Relaxed structures: Ga3Ru on amorphous HfO2

The learned potential PET-MAD made the oxide and the electrode by melting and quenching. DFT then relaxed the atoms toward forces of 0.1 eV/Å.

A periodic stack of oxide and electrode (Ga52Hf42O84Ru17), relaxed in r2SCAN:
195
Lattice="10.5 0 0 0 10.5 0 0 0 26.9458" pbc="T T T"
Hf 5.878 4.172 0.052
Hf 1.125 1.655 0.227
O 7.845 5.455 0.533
O 9.691 2.326 0.717
Hf 10.342 8.924 0.679
Hf 7.774 1.454 0.795
O 5.77 2.332 1.098
O 0.006 4.933 1.161
O 1.204 10.376 1.195
O 8.962 10.231 1.382
O 1.435 7.95 1.56
O 2.394 5.604 1.746
O 6.776 7.534 1.704
O 3.934 9.792 1.849
O 6.599 10.434 1.885
O 5.656 4.905 1.972
O 1.363 2.566 2.108
O 9.514 7.673 2.067
O 7.86 3.274 2.213
Hf 9.898 3.408 2.582
Hf 7.47 5.71 2.566
Hf 0.818 6.354 2.72
Hf 7.954 8.936 2.746
Hf 2.216 9.321 2.9
O 4.045 1.706 3.091
Hf 5.647 3.168 3.052
Hf 5.231 0.076 3.335
O 9.39 5.279 3.428
Hf 2.329 2.521 3.835
O 1.462 0.451 3.857
O 1.159 4.293 4.037
O 7.772 7.124 4.01
O 9.406 2.204 4.128
O 1.512 7.776 4.114
O 6.43 1.677 4.207
O 4.083 3.812 4.323
O 3.83 9.429 4.341
O 9.02 9.791 4.251
O 6.976 4.502 4.392
O 6.466 9.298 4.412
Hf 10.361 0.685 5.095
Hf 8.617 5.891 5.362
O 1.244 2.258 5.647
Hf 7.641 2.676 5.589
O 5.102 6.511 5.723
O 0.118 6.183 5.791
Hf 4.715 8.418 5.856
Hf 4.646 4.63 6.045
Hf 7.838 9.447 5.984
O 9.144 4.016 6.144
Hf 0.854 4.225 6.093
O 8.423 0.904 6.309
O 0.109 9.606 6.31
O 8.384 7.554 6.544
Hf 1.018 7.927 6.532
O 6.072 3.328 6.631
O 2.724 4.652 6.581
O 2.984 8.351 6.862
O 6.08 9.321 6.945
Ga 8.812 6.75 8.36
Ga 2.723 8.545 8.993
Ga 1 5.338 9.162
Ga 4.767 6.154 9.207
Ru 0.388 7.74 9.211
Ga 7.143 5.256 9.377
Ga 0.838 2.855 9.554
Ga 0.374 10.163 9.727
Ga 6.326 8.14 9.755
Ga 5.591 0.421 9.937
Ga 5.495 2.941 9.978
Ga 3.277 4.128 10.107
Ga 8.739 8.625 10.098
Ru 2.775 6.57 10.487
Ga 2.721 0.347 10.799
Ru 4.305 9.05 10.835
Ga 10.437 6.553 11.374
Ru 0.62 1.396 11.528
Ga 7.642 1.601 11.549
Ga 9.469 3.528 11.59
Ru 7.046 4.035 11.625
Ru 1.257 4.4 11.653
Ru 7.076 9.65 11.735
Ga 7.59 6.601 11.872
Ga 4.633 5.76 12.042
Ru 1.345 8.845 11.95
Ga 9.52 10.072 12.088
Ga 2.573 2.65 12.695
Ga 5.098 0.274 12.792
Ga 2.257 6.498 12.906
Ga 5.222 3.202 13.046
Ga 3.429 8.793 13.204
Ga 5.822 7.979 13.29
Ru 9.155 5.478 13.42
Ga 1.89 0.305 13.593
Ga 10.26 7.863 13.585
Ga 10.159 1.59 13.917
Ru 6.144 5.485 13.956
Ga 0.698 4.3 14.123
Ga 7.678 10.056 14.11
Ga 7.901 3.456 14.211
Ru 3.181 4.628 14.275
Ru 3.953 1.619 14.509
Ga 7.833 7.08 14.899
Ru 3.939 7.201 15.004
Ga 1.742 8.723 15.329
Ga 6.141 1.379 15.524
Ga 5.115 3.829 15.666
Ru 8.555 1.226 15.752
Ga 1.713 6.013 15.888
Ru 1.364 0.831 15.982
Ru 10.002 7.333 15.955
Ga 5.54 8.876 16.001
Ga 9.983 9.752 16.12
Ga 2.598 3.033 16.184
Ga 9.372 5 16.214
Ga 5.851 6.314 16.384
Ga 3.725 0.1 16.507
Ga 10.418 2.705 16.739
Ga 7.741 3.152 17.073
Ga 7.594 9.806 17.111
Ru 3.671 5.249 17.325
Ga 3.246 7.755 17.382
Ga 8.011 7.28 17.762
Ga 1.682 9.908 18.035
Ga 0.632 7.362 18.086
Ga 5.929 4.486 18.179
Ga 1.665 4.13 18.322
Ga 3.906 5.799 19.654
O 0.448 6.539 19.801
O 6.519 5.095 19.906
O 2.421 1.975 20.395
O 4.882 7.223 20.507
Hf 7.004 7.298 20.544
O 9.179 4.034 20.558
Hf 1.855 0.148 20.818
Hf 0.458 4.66 20.817
O 7.437 1.385 20.854
O 5.198 2.781 20.947
Hf 7.31 3.488 20.902
O 8.796 8.188 20.999
O 2.208 8.581 21.033
O 10.404 10.079 21.063
O 3.966 10.354 21.053
O 3.052 5.071 21.297
Hf 0.293 7.926 21.305
O 6.454 9.304 21.251
Hf 5.586 0.89 21.697
Hf 3.3 3.057 21.757
Hf 4.17 8.534 21.85
Hf 8.455 10.172 21.854
O 1.048 3.266 22.185
O 7.285 6.252 22.155
O 0.753 6.082 22.353
O 1.677 0.507 22.898
O 7.298 3.695 22.863
O 9.248 1.28 23.019
O 4.23 1.76 23.067
O 6.83 0.739 23.285
Hf 2.588 5.794 23.345
O 4.644 6.251 23.341
O 0.29 8.402 23.3
O 2.867 7.976 23.432
O 8.383 9.144 23.616
O 5.021 9.247 23.578
Hf 0.368 2.049 23.678
O 2.971 3.857 23.791
Hf 6.567 5.549 23.813
Hf 7.679 2.327 24.444
Hf 1.618 9.534 24.383
O 6.56 7.577 24.583
O 9.501 3.216 24.653
Hf 9.636 7.461 24.709
Hf 6.768 9.723 24.689
O 5.817 3.608 24.821
Hf 4.094 2.528 25.002
O 8.263 5.786 24.983
Hf 4.423 7.666 24.963
O 0.741 0.771 25.289
O 2.855 6.29 25.349
O 5.326 0.918 25.48
O 0.207 5.935 25.622
O 0.526 8.568 25.75
O 3.179 9.247 25.712
O 7.851 0.685 25.816
O 5.492 6.01 26.075
O 1.1 3.473 26.166
Hf 9.488 4.444 26.335
O 8.644 8.292 26.273
O 7.64 3.182 26.369
O 5.652 8.876 26.385
O 3.059 1.452 26.503
O 3.851 3.954 26.591
Hf 7.032 7.184 26.691
Hf 2.106 5.098 26.827
Hf 4.298 10.391 26.893

A periodic stack of oxide and electrode (Ga52Hf42O84Ru17), relaxed in r2SCAN:
195
Lattice="10.5 0 0 0 10.5 0 0 0 26.4396" pbc="T T T"
O 9.543 0.373 0.128
O 6.671 0.924 0.116
O 5.989 5.037 0.092
O 3.904 3.611 0.2
Hf 2.807 1.878 0.316
O 1.305 6.086 0.274
Hf 6.113 2.935 0.776
O 8.085 3.544 0.767
O 3.988 8.697 1.006
Hf 5.209 10.345 1.014
O 9.57 5.542 1.11
Hf 5.527 6.979 1.123
O 1.306 8.616 1.092
O 3.649 6.244 1.166
O 6.704 8.954 1.189
O 9.313 8.374 1.313
Hf 10.14 3.664 1.589
O 2.138 0.476 1.732
O 4.552 1.74 1.711
O 1.806 3.1 1.76
Hf 10.434 10.128 1.759
O 7.307 6.228 1.928
Hf 0.266 6.937 1.98
Hf 3.371 4.532 2.164
O 5.373 4.298 2.298
O 10.214 1.702 2.451
O 6.821 2.193 2.733
Hf 7.759 8.2 2.815
O 8.63 10.203 2.845
O 0.645 4.989 3.043
Hf 2.982 9.27 3.016
O 4.98 10.169 3.008
O 5.584 7.568 3.109
O 1.872 7.459 3.208
Hf 1.749 1.698 3.479
Hf 7.002 4.646 3.497
O 8.847 3.67 3.659
O 9.398 7.263 3.672
O 0.912 10.039 3.728
Hf 8.463 1.476 3.787
O 3.365 2.997 3.784
Hf 5.089 1.6 3.882
O 3.557 5.531 3.881
O 3.183 0.518 4.333
O 7.362 8.731 4.713
O 5.777 3.718 4.776
O 7.101 6.171 4.75
O 3.564 8.4 4.825
O 0.619 2.432 4.909
Hf 0.117 4.326 4.906
O 6.765 1.035 4.969
Hf 2.352 6.817 5.051
Hf 5.534 7.713 5.202
Hf 3.944 4.177 5.446
O 9.178 0.573 5.486
O 1.89 4.883 5.705
Hf 8.763 7.122 5.702
O 0.644 7.716 5.65
Hf 0.291 9.718 5.718
O 4.192 2.134 6.1
O 9.455 5.345 6.095
O 4.395 6.172 6.136
O 5.303 9.637 6.203
Hf 7.457 10.066 6.275
Hf 3.73 0.292 6.739
O 9.169 8.911 6.703
O 1.803 10.335 6.74
O 6.928 7.675 6.887
Ga 4.575 3.002 8.109
Ga 4.646 5.563 8.054
Ga 7.085 4.647 8.572
Ga 6.466 7.354 8.745
Ga 6.594 0.052 8.884
Ga 2.608 6.433 9.103
Ga 2.019 2.446 9.306
Ga 0.81 4.716 9.312
Ga 3.602 9.067 9.338
Ru 4.151 1.078 9.491
Ga 8.996 5.81 9.677
Ga 6.687 2.416 9.795
Ga 1.129 8.219 10.194
Ga 8.271 8.958 10.324
Ga 10.081 1.156 10.468
Ga 1.979 0.215 10.639
Ru 5.747 8.937 10.646
Ga 6.6 4.706 11.127
Ga 4.413 6.877 11.189
Ga 3.902 3.401 11.286
Ru 7.864 0.795 11.414
Ru 2.218 5.577 11.517
Ru 9.771 7.354 11.501
Ga 5.417 0.972 11.693
Ga 1.41 3.073 11.969
Ga 10.341 4.998 11.993
Ga 7.191 7.184 12.05
Ga 3.995 9.475 12.446
Ga 9.266 2.717 12.523
Ga 9.407 9.561 12.544
Ru 3.146 1.397 12.706
Ga 1.506 7.628 12.778
Ru 4.905 5.096 12.873
Ga 6.673 9.447 13.112
Ru 8.157 5.129 13.163
Ga 6.828 3.036 13.283
Ga 1.09 0.271 13.473
Ga 2.456 4.842 13.905
Ga 4.184 7.21 13.982
Ru 9.281 0.817 14.24
Ru 5.907 1.001 14.236
Ru 8.386 7.979 14.285
Ga 4.474 3.141 14.41
Ru 2.614 9.061 14.43
Ga 9.991 6.143 14.564
Ga 0.983 2.575 14.726
Ga 6.451 6.024 14.701
Ga 3.462 0.836 15.116
Ga 9.08 3.63 15.205
Ga 10.467 8.945 15.188
Ga 7.563 10.011 15.629
Ga 2.122 6.989 15.686
Ru 5.666 8.417 15.677
Ru 4.291 5.378 15.876
Ru 1.099 0.439 16.104
Ru 1.006 4.851 16.093
Ga 7.233 2.169 16.287
Ru 4.775 2.324 16.744
Ga 7.732 7.346 16.657
Ga 9.316 0.824 16.953
Ga 5.287 10.454 16.984
Ga 2.545 9.138 17.066
Ga 2.95 3.797 17.309
Ga 0.579 2.654 17.419
Ga 4.393 7.33 17.42
Ga 5.825 4.333 17.549
Ga 9.81 5.925 17.474
Ga 2.857 1.131 17.854
Ga 2.223 6.197 18.278
O 6.508 4.801 19.308
O 9.835 6.179 19.364
O 2.41 0.937 19.74
Hf 7.861 6.219 20.043
O 7.179 7.993 19.998
O 5.14 10.12 20.348
Hf 0.905 2.188 20.357
O 1.395 4.077 20.529
O 9.581 1.903 20.845
O 4.135 2.868 20.956
Hf 0.653 5.951 21.044
Hf 5.738 4.078 21.129
Hf 3.849 0.804 21.165
Hf 6.529 9.196 21.435
O 8.525 9.973 21.587
O 6.767 5.698 21.705
O 9.193 5.777 21.65
O 2.678 6.103 21.726
O 7.244 3.139 21.936
O 2.626 9.745 22.003
O 0.63 7.802 22.118
O 1.889 2.011 22.183
Hf 8.343 1.391 22.32
Hf 2.669 3.995 22.341
O 6.4 0.619 22.457
O 4.926 8.139 22.584
O 4.622 4.537 22.833
Hf 2.783 7.842 22.785
O 0.76 4.79 22.865
O 7.673 8.03 22.915
Hf 9.602 8.88 22.942
Hf 8.269 4.711 23.051
O 4.046 1.086 23.285
O 0.037 0.264 23.416
O 9.155 2.878 23.615
Hf 2.212 0.336 23.711
Hf 6.153 7.455 24.093
O 6.785 5.402 24.252
O 8.107 0.637 24.394
Hf 5.789 0.888 24.434
O 2.674 4.024 24.426
O 1.941 6.729 24.377
O 2.587 9.061 24.57
O 9.331 5.425 24.706
Hf 4.713 4.581 24.896
Hf 0.877 5.066 24.869
O 9.417 8.632 24.86
O 6.142 9.391 24.942
Hf 9.942 1.595 24.996
O 5.848 2.856 25.022
O 4.489 6.755 25.189
O 1.481 1.327 25.333
O 4.111 0.65 25.83
O 7.219 7.35 25.925
Hf 8.029 9.466 25.968
O 0.097 3.347 26.059
Hf 2.603 7.58 26.17
Hf 7.986 5.504 26.288

A periodic stack of oxide and electrode (Ga52Hf42O84Ru17), relaxed in r2SCAN:
195
Lattice="10.5 0 0 0 10.5 0 0 0 26.7443" pbc="T T T"
O 2.666 8.12 0.181
Hf 1 1.073 0.508
Hf 4.801 5.647 0.46
O 9.223 0.906 0.59
Hf 7.811 3.852 0.615
O 9.155 7.544 0.733
O 7.276 9.411 0.705
O 6.895 5.623 0.912
Hf 3.757 2.832 1.023
O 0.413 9.557 1.042
O 5.099 0.977 1.098
Hf 0.899 7.545 1.297
O 5.142 7.486 1.359
Hf 3.924 9.345 1.412
O 1.688 3.135 1.453
Hf 7.193 7.59 1.549
O 2.507 0.236 1.708
O 9.426 3.571 1.935
O 7.067 2.435 1.961
O 4.278 4.597 2.096
Hf 8.859 1.583 2.45
O 0.396 1.303 2.601
O 0.939 6.032 2.723
O 2.478 8.241 2.761
O 4.091 2.301 3.029
Hf 5.781 1.161 3.087
O 10.374 8.347 3.135
O 4.796 9.808 3.194
O 7.641 0.257 3.314
Hf 1.075 10.017 3.349
Hf 0.674 3.543 3.426
O 7.165 8.181 3.391
O 7.948 5.814 3.729
Hf 2.65 6.583 4.05
O 2.424 4.514 4.138
O 9.199 2.475 4.248
Hf 4.344 3.894 4.24
O 4.784 5.923 4.337
Hf 9.945 6.777 4.311
O 6.362 3.079 4.573
O 10.106 4.761 4.704
O 2.452 0.005 4.754
O 9.973 10.366 4.794
Hf 8.161 4.14 4.9
Hf 6.528 6.83 4.898
O 1.085 2.344 5.015
Hf 7.938 9.556 4.957
O 5.703 0.656 5.115
Hf 4.325 9.569 5.237
O 1.156 6.949 5.351
O 3.484 7.794 5.503
O 8.67 7.762 5.484
O 6.142 8.628 5.716
O 3.967 2.769 5.875
Hf 9.809 1.505 6.033
O 7.038 5.359 6.172
Hf 2.458 1.471 6.277
O 7.962 0.469 6.431
Hf 6.494 1.948 6.439
O 8.309 2.949 6.587
O 3.762 10.498 6.94
Ga 2.39 7.159 7.07
O 0.77 1.236 7.31
Ga 5.909 4.786 7.694
Ga 3.22 5.071 8.273
Ga 4.909 0.097 8.532
Ga 5.019 2.606 8.806
Ga 5.266 6.751 9.11
Ga 3.027 8.436 9.213
Ga 7.307 5.131 9.916
Ru 3.006 3.269 10.068
Ga 1.103 4.951 10.086
Ga 0.821 2.178 10.161
Ga 7.602 7.796 10.175
Ru 5.312 8.943 10.203
Ga 7.273 10.387 10.497
Ga 0.968 7.474 10.626
Ga 9.204 3.703 10.74
Ru 3.336 6.245 10.7
Ga 6.904 2.437 10.829
Ru 9.359 6.152 10.889
Ga 5.073 4.417 11.036
Ga 3.284 0.945 11.061
Ru 9.194 1.341 11.303
Ga 0.527 10.232 11.307
Ru 2.58 9.036 11.666
Ga 4.947 7.417 12.178
Ga 2.693 4.26 12.296
Ga 5.01 10.19 12.532
Ru 4.982 2.363 12.605
Ga 9.848 7.911 12.628
Ga 7.59 6.442 12.765
Ga 10.342 5.08 12.854
Ga 8.302 10.207 13.034
Ga 2.399 6.801 13.067
Ga 10.428 1.863 13.293
Ga 7.535 2.27 13.481
Ga 6.037 4.538 13.565
Ga 2.236 10.249 13.966
Ga 2.823 2.57 14.1
Ga 6.224 8.065 14.323
Ru 3.889 8.434 14.252
Ru 1.546 4.807 14.513
Ru 6.415 0.153 14.672
Ru 8.623 8.357 14.654
Ga 9.456 3.626 15.082
Ga 4.219 5.389 15.123
Ga 5.056 2.166 15.197
Ga 10.269 6.511 15.444
Ga 10.372 9.856 15.361
Ru 0.934 1.718 15.46
Ga 7.51 5.978 15.462
Ga 2.286 7.111 15.742
Ga 7.97 1.224 16.172
Ga 4.568 9.837 16.195
Ru 3.202 3.471 16.506
Ru 2.011 9.552 16.51
Ru 4.938 7.364 16.716
Ga 6.99 8.874 16.685
Ga 3.015 1.187 16.963
Ga 1.03 4.62 17.067
Ru 8.974 5.049 17.273
Ga 9.109 7.697 17.41
Ga 9.722 2.605 17.469
Ga 3.786 5.469 17.823
Ga 0.622 0.569 17.857
Ga 6.76 6.136 17.946
Ga 7.301 3.338 17.972
Ru 0.905 7.117 18.093
Ga 4.834 2.846 18.168
Ga 3.142 8.053 18.174
O 1.059 0.509 19.781
O 4.264 1.913 19.887
O 3.655 5.255 19.897
Hf 1.659 5.117 19.986
O 0.439 6.789 20.196
Hf 0.904 8.939 20.164
O 9.391 9.277 20.267
O 1.507 3.169 20.613
Hf 5.421 5.77 20.686
O 5.146 7.749 20.735
Hf 2.527 1.382 20.868
O 6.254 3.829 20.901
O 7.995 1.673 21.042
O 2.733 9.645 21.065
Hf 5.925 1.797 21.216
O 6.308 10.255 21.258
O 9.754 4.655 21.366
O 7.439 6 21.621
Hf 8.392 10.205 21.636
Hf 9.415 6.87 21.699
Hf 4.628 9.291 21.773
Hf 7.937 3.928 22.138
O 1.981 5.249 22.069
O 0.385 8.371 22.149
O 4.201 0.999 22.287
O 7.972 8.28 22.502
Hf 0.686 3.673 22.566
O 4.81 5.856 22.607
O 1.751 1.869 22.809
O 6.675 2.379 23.024
O 9.732 0.187 23.116
O 9.416 2.985 23.367
O 9.623 6.132 23.493
Hf 6.609 6.954 23.451
O 5.13 8.481 23.534
Hf 3.106 5.478 23.757
Hf 0.725 9.345 23.844
O 7.026 4.821 23.855
O 3.998 3.499 23.991
O 2.27 7.316 24.055
Hf 3.268 1.507 24.202
O 2.679 9.974 24.233
O 1.422 4.342 24.388
Hf 5.914 3.307 24.612
Hf 9.276 1.562 24.809
O 5.171 1.315 24.895
Hf 3.664 8.282 25.103
O 10.163 8.306 25.136
O 4.557 6.403 25.235
O 7.472 7.215 25.211
O 7.983 10.444 25.159
O 0.256 0.177 25.445
Hf 9.306 6.449 25.411
O 7.536 2.431 25.786
O 0.144 2.533 25.979
Hf 6.298 0.38 26.244
O 2.728 1.781 26.178
O 9.208 4.622 26.17
O 4.835 9.492 26.268
Hf 1.072 4.257 26.414
O 5.503 3.713 26.647
O 3.072 4.607 26.582
O 0.675 6.205 26.551
Hf 9.193 9.465 26.566

A periodic stack of oxide and electrode (Ga52Hf42O84Ru17), relaxed in r2SCAN:
195
Lattice="10.5 0 0 0 10.5 0 0 0 26.7531" pbc="T T T"
Hf 8.664 4.383 0.142
Hf 6.322 1.701 0.192
Hf 8.828 9.206 0.159
Hf 6.004 6.632 0.275
O 2.372 0.278 0.543
O 10.287 7.835 0.714
O 4.918 0.069 0.85
O 7.502 0.22 1.038
O 7.293 8.194 1.028
O 1.914 5.368 1.067
O 8.002 2.7 1.225
O 2.325 7.948 1.208
O 7.386 5.467 1.333
O 4.556 5.368 1.396
O 2.965 3.048 1.494
O 0.33 2.161 1.641
O 4.831 7.968 1.566
O 9.86 4.709 1.841
O 5.306 2.323 1.865
O 9.789 10.022 1.86
Hf 3.308 0.968 2.199
Hf 8.916 1.294 2.329
Hf 6.23 9.593 2.312
Hf 1.215 3.849 2.402
Hf 3.434 6.751 2.544
Hf 0.545 8.519 2.559
Hf 4.772 3.875 2.948
O 1.843 10.114 2.94
Hf 8.254 5.508 3.2
O 4.49 10.215 3.346
O 7.27 0.722 3.363
O 9.441 7.177 3.357
O 2.99 4.793 3.52
O 1.688 7.096 3.558
O 6.114 5.18 3.651
O 2.296 1.983 3.755
O 8.647 3.859 4.159
O 6.601 8.966 4.248
O 9.663 1.222 4.332
O 4.3 7.282 4.317
O 0.714 4.156 4.502
O 0.065 9.169 4.5
O 4.668 2.905 4.74
Hf 1.246 0.295 4.755
Hf 1.48 5.905 5.157
O 7.752 6.45 5.151
Hf 4.595 9.296 5.219
Hf 7.51 0.207 5.278
Hf 9.23 7.85 5.346
Hf 9.606 2.869 5.539
Hf 2.691 3.104 5.524
Hf 5.822 6.218 5.473
O 2.776 9.928 5.641
O 5.648 0.416 5.978
O 1.008 1.99 6.024
O 7.744 2.099 6.132
O 0.096 6.749 6.194
O 2.734 4.957 6.271
O 8.545 9.418 6.306
Hf 5.718 2.619 6.531
O 5.853 4.59 6.552
O 5.315 7.851 6.645
O 3.733 2.422 7.087
Ga 9.816 3.89 8.383
Ga 5.706 7.995 8.527
Ga 3.224 2.704 8.941
Ga 6.005 1.052 9.139
Ga 0.998 7.818 9.177
Ga 8.14 7.872 9.185
Ga 3.308 5.164 9.732
Ga 7.658 5.24 9.784
Ga 8.073 2.5 9.885
Ga 5.514 3.729 9.908
Ga 0.844 2.428 9.955
Ga 3.344 8.148 9.972
Ga 0.31 5.569 10.127
Ru 5.367 9.548 10.443
Ga 3.419 0.645 10.481
Ru 5.39 6.333 10.631
Ga 1.29 9.675 11.162
Ga 9.767 8.061 11.277
Ga 7.263 8.589 11.601
Ga 6.918 0.953 11.689
Ru 2.362 6.347 11.662
Ga 8.988 4.136 11.822
Ga 9.703 1.265 12.012
Ga 1.607 4.04 12.133
Ru 1.717 1.526 12.191
Ru 6.285 3.629 12.263
Ga 4.417 7.853 12.408
Ga 7.004 6.03 12.47
Ga 4.239 5.082 12.703
Ga 4.717 10.324 12.71
Ga 4.096 2.363 12.919
Ga 0.182 6.197 13.029
Ru 0.13 9.688 13.342
Ru 8.591 7.662 13.51
Ga 2.095 7.974 13.68
Ru 10.317 3.517 13.85
Ga 8.077 10.189 13.99
Ru 6.038 1.309 14.1
Ga 7.991 2.695 14.065
Ga 2.362 0.021 14.184
Ga 8.656 5.337 14.407
Ga 2.106 2.906 14.548
Ru 2.147 5.527 14.548
Ga 10.307 1.151 14.756
Ru 4.363 9.067 14.823
Ga 6.653 7.977 14.942
Ru 4.613 4.033 15.013
Ga 4.326 6.614 15.181
Ga 10.096 8.308 15.342
Ru 3.778 1.44 15.69
Ga 0.241 5.061 16.079
Ru 8.184 1.14 16.242
Ga 6.374 5.323 16.229
Ga 6.127 2.587 16.343
Ga 5.842 10.447 16.332
Ga 1.953 7.205 16.438
Ru 8.515 6.595 16.539
Ru 0.55 2.563 16.734
Ga 8.743 3.583 16.862
Ga 2.838 3.85 16.892
Ga 2.144 0.661 17.257
Ga 3.569 9.081 17.275
Ga 7.854 9.164 17.29
Ga 10.065 0.138 17.488
Ru 5.693 7.807 17.498
Ga 4 5.923 17.835
Ga 10.275 7.655 17.89
Ga 7.438 6.416 18.661
Ga 0.59 2.797 19.08
Hf 1.144 9.612 19.633
O 0.505 7.668 19.776
Hf 5.095 8.726 20.016
O 1.452 1.318 20.137
O 3.106 9.465 20.153
O 5.277 0.329 20.365
O 8.1 5.674 20.377
O 3.71 2.95 20.495
O 10.274 3.326 20.693
O 7.063 8.678 20.785
Hf 3.395 1.042 20.926
O 6.379 3.591 20.932
O 5.158 6.729 20.931
O 10.157 10.21 20.865
O 8.271 1.71 21.173
Hf 4.171 4.746 21.185
O 2.354 5.558 21.269
Hf 8.332 3.783 21.528
Hf 6.292 1.652 21.628
Hf 0.731 6.616 21.555
Hf 7.016 6.846 21.689
Hf 0.229 1.623 21.971
Hf 8.608 9.601 21.957
O 9.102 7.649 22.241
O 2.083 0.403 22.402
O 1.411 8.08 22.537
O 4.438 1.535 22.677
O 6.927 10.465 22.742
O 4.294 8.957 22.846
O 4.682 4.535 23.034
O 7.586 5.244 22.984
O 1.662 2.807 23.13
O 10.407 5.601 23.144
O 9.57 3.025 23.166
O 9.546 0.429 23.265
O 7.009 2.687 23.322
O 6.9 7.758 23.536
Hf 2.481 9.292 23.637
Hf 5.772 9.417 24.121
Hf 8.801 6.683 24.206
Hf 3.159 1.731 24.277
Hf 0.629 4.074 24.364
Hf 6.169 4.344 24.36
Hf 8.474 1.667 24.507
O 1.572 0.472 24.807
O 3.991 10.349 24.95
O 9.087 8.36 25.122
O 2.128 5.321 25.23
O 6.833 0.516 25.269
O 2.258 8.207 25.416
O 7.456 5.78 25.545
O 4.575 2.718 25.553
O 1.984 2.871 25.71
O 9.911 2.969 25.662
O 7.267 3.18 25.748
O 4.966 5.335 25.735
O 10.045 5.636 25.711
O 5.292 8.212 25.784
O 9.501 0.514 26.07
Hf 0.794 1.331 26.459
Hf 3.393 4.263 26.51
Hf 1.213 6.769 26.464
Hf 3.683 9.14 26.729
